Relaxed crystal structures

Pb4BiFeTi4O15 (Cmm2), relaxed in r2SCAN+U:
{"group": "Cmm2", "cell": {"a": 5.423, "b": 27.025, "c": 4.561}, "sites": [["Pb", "4e", 0, 0.2005, 0], ["Pb", "4e", 0, 0.4042, 0.008], ["Bi", "2a", 0, 0, 0.952], ["Fe", "2b", 0, 0.5, 0.545], ["Ti", "4e", 0, 0.1016, 0.5475], ["Ti", "4e", 0, 0.3002, 0.5499], ["O", "2b", 0, 0.5, 0.1435], ["O", "4c", 0.25, 0.25, 0.6613], ["O", "4e", 0, 0.0976, 0.1652], ["O", "4e", 0, 0.2983, 0.1683], ["O", "8f", 0.2403, 0.0495, 0.6699], ["O", "8f", 0.2492, 0.3503, 0.65]]}

Fe8TiO14 (R3), relaxed in r2SCAN+U:
{"group": "R3", "cell": {"a": 13.349, "c": 13.809}, "sites": [["Fe", "3a", 0, 0, 0.15], ["Fe", "3a", 0, 0, 0.6415], ["Fe", "3a", 0, 0, 0.8533], ["Fe", "9b", 0.2872, 0.8561, 0.1429], ["Fe", "9b", 0.2842, 0.8564, 0.352], ["Fe", "9b", 0.2862, 0.857, 0.6425], ["Fe", "9b", 0.2861, 0.8606, 0.8493], ["Fe", "9b", 0.7132, 0.1439, 0.1429], ["Fe", "9b", 0.7133, 0.1424, 0.355], ["Ti", "9b", 0.7087, 0.1555, 0.6489], ["Fe", "9b", 0.7098, 0.1377, 0.8574], ["O", "9b", 0.0898, 0.9506, 0.2412], ["O", "9b", 0.3732, 0.8139, 0.2481], ["O", "9b", 0.6572, 0.6692, 0.2466], ["O", "9b", 0.9428, 0.5274, 0.2483], ["O", "9b", 0.2277, 0.3779, 0.2543], ["O", "9b", 0.5151, 0.242, 0.2476], ["O", "9b", 0.8033, 0.0961, 0.2506], ["O", "9b", 0.9134, 0.0439, 0.7479], ["O", "9b", 0.1984, 0.9015, 0.7481], ["O", "9b", 0.4832, 0.7564, 0.7481], ["O", "9b", 0.7705, 0.614, 0.7468], ["O", "9b", 0.0534, 0.47, 0.7461], ["O", "9b", 0.338, 0.3297, 0.7492], ["O", "9b", 0.627, 0.1745, 0.7515]]}

Fe2Ti3O8 (P43212), relaxed in r2SCAN+U:
{"group": "P4_32_12", "cell": {"a": 8.595, "c": 8.231}, "sites": [["Fe", "8b", 0.0046, 0.2528, 0.3697], ["Ti", "4a", 0.6202, 0.6202, 0], ["Ti", "8b", 0.1296, 0.6308, 0.5095], ["O", "8b", 0.0965, 0.1431, 0.7295], ["O", "8b", 0.1, 0.3838, 0.9851], ["O", "8b", 0.1095, 0.6413, 0.2628], ["O", "8b", 0.1475, 0.8461, 0.4877]]}
